Relaxed crystal structures

La4P3Se (Cmmm), relaxed in r2SCAN:
{"group": "Cmmm", "cell": {"a": 8.601, "b": 12.151, "c": 4.29}, "sites": [["La", "4g", 0.2594, 0, 0], ["La", "4j", 0, 0.2541, 0.5], ["P", "2c", 0.5, 0, 0.5], ["P", "4e", 0.25, 0.25, 0], ["Se", "2d", 0, 0, 0.5]]}

La4As3S (Cmmm), relaxed in r2SCAN:
{"group": "Cmmm", "cell": {"a": 8.658, "b": 12.252, "c": 4.334}, "sites": [["La", "4g", 0.2507, 0, 0], ["La", "4j", 0, 0.2499, 0.5], ["As", "2c", 0.5, 0, 0.5], ["As", "4e", 0.25, 0.25, 0], ["S", "2d", 0, 0, 0.5]]}

La4P3S (Cmmm), relaxed in r2SCAN:
{"group": "Cmmm", "cell": {"a": 8.516, "b": 12.043, "c": 4.263}, "sites": [["La", "4g", 0.2542, 0, 0], ["La", "4j", 0, 0.2515, 0.5], ["P", "2c", 0.5, 0, 0.5], ["P", "4e", 0.25, 0.25, 0], ["S", "2d", 0, 0, 0.5]]}

La4As3Se (Cmmm), relaxed in r2SCAN:
{"group": "Cmmm", "cell": {"a": 8.737, "b": 12.352, "c": 4.365}, "sites": [["La", "4g", 0.2559, 0, 0], ["La", "4j", 0, 0.2525, 0.5], ["As", "2c", 0.5, 0, 0.5], ["As", "4e", 0.25, 0.25, 0], ["Se", "2d", 0, 0, 0.5]]}

Sc4P3Se (Cmmm), relaxed in r2SCAN:
{"group": "Cmmm", "cell": {"a": 7.578, "b": 10.694, "c": 3.778}, "sites": [["Sc", "4g", 0.2624, 0, 0], ["Sc", "4j", 0, 0.2554, 0.5], ["P", "2c", 0.5, 0, 0.5], ["P", "4e", 0.25, 0.25, 0], ["Se", "2d", 0, 0, 0.5]]}
